Relaxed point defects in V3B2 (P4/mbm)

Each is one defect in a periodic cell, named by the atoms that it adds and removes. Nearby atoms may have rearranged, and its site needn't be the most stable one. Unless it was free, the lattice is the bulk crystal's, which may come from another functional.

One interstitial B atom (B33V48), relaxed in r2SCAN with the lattice free:
81
Lattice="-5.7065 -5.7065 -6.0668 -5.7065 5.7065 -6.0668 5.7065 5.7065 -6.0668" pbc="T T T"
B -6.34 3.507 -15.191
B -3.483 5.079 -15.167
V -6.747 1.874 -13.701
V -4.699 3.882 -13.667
V -3.882 6.725 -13.651
V -1.874 4.677 -13.618
B -7.937 0.645 -12.187
B -2.233 0.638 -12.151
B -5.072 2.231 -12.187
B -6.344 3.483 -12.151
V -2.863 2.855 -12.139
B -0.641 3.481 -12.125
B -3.507 5.083 -12.127
V -0.005 5.712 -12.102
B -2.236 6.348 -12.125
B -0.633 9.213 -12.127
V -7.547 -1.002 -10.626
V -1.86 -1.004 -10.626
B -5.711 0.005 -10.626
V -9.563 1.015 -10.626
V -3.876 1.012 -10.626
V -6.719 1.841 -10.626
V -1.03 1.828 -10.626
V -4.702 3.857 -10.626
V 1.015 3.866 -10.626
V -1.851 4.692 -10.626
V -3.889 6.737 -10.626
V -1.025 7.558 -10.626
V 1.02 9.596 -10.626
B -6.351 -2.22 -9.064
B -3.486 -0.634 -9.064
V -0.005 0.005 -9.112
B -7.937 0.645 -9.064
B -2.233 0.638 -9.1
B -5.072 2.231 -9.064
B 0.623 2.21 -9.124
V -2.863 2.855 -9.113
B -6.344 3.483 -9.1
B -0.641 3.481 -9.127
B -3.507 5.083 -9.124
B 2.226 5.076 -9.127
V -0.005 5.712 -9.15
B -2.236 6.348 -9.127
B 0.631 7.943 -9.127
V -5.711 0.005 -8.761
V -6.724 -3.872 -7.585
V -4.676 -1.864 -7.551
V -1.834 -1.008 -7.585
V -3.843 1.04 -7.551
V -1.018 1.835 -7.6
V -6.747 1.874 -7.551
V 1.03 3.843 -7.634
V -4.699 3.882 -7.585
V -1.874 4.677 -7.634
V 3.872 4.699 -7.6
V -3.882 6.725 -7.6
V 1.864 6.747 -7.634
V -0.005 5.712 -6.424
B -5.083 -3.497 -6.061
V -2.855 -2.853 -6.072
B -3.48 -0.631 -6.058
V -0.005 0.005 -6.073
B -2.21 0.634 -6.061
B -5.076 2.236 -6.058
B 0.628 2.234 -6.084
V -2.853 2.862 -6.072
V 2.845 2.864 -6.072
B -0.644 3.486 -6.12
B -3.483 5.079 -6.084
B 2.221 5.072 -6.12
V -1.827 -1.02 -4.559
V -3.865 1.025 -4.559
V -1.014 1.86 -4.559
V 1.002 3.876 -4.559
B -2.21 0.634 -3.057
V -2.855 -2.853 -3.046
V -0.005 0.005 -3.045
B 0.628 2.234 -3.034
V -2.853 2.862 -3.046
V 2.845 2.864 -3.046
V -0.005 0.005 -0.006
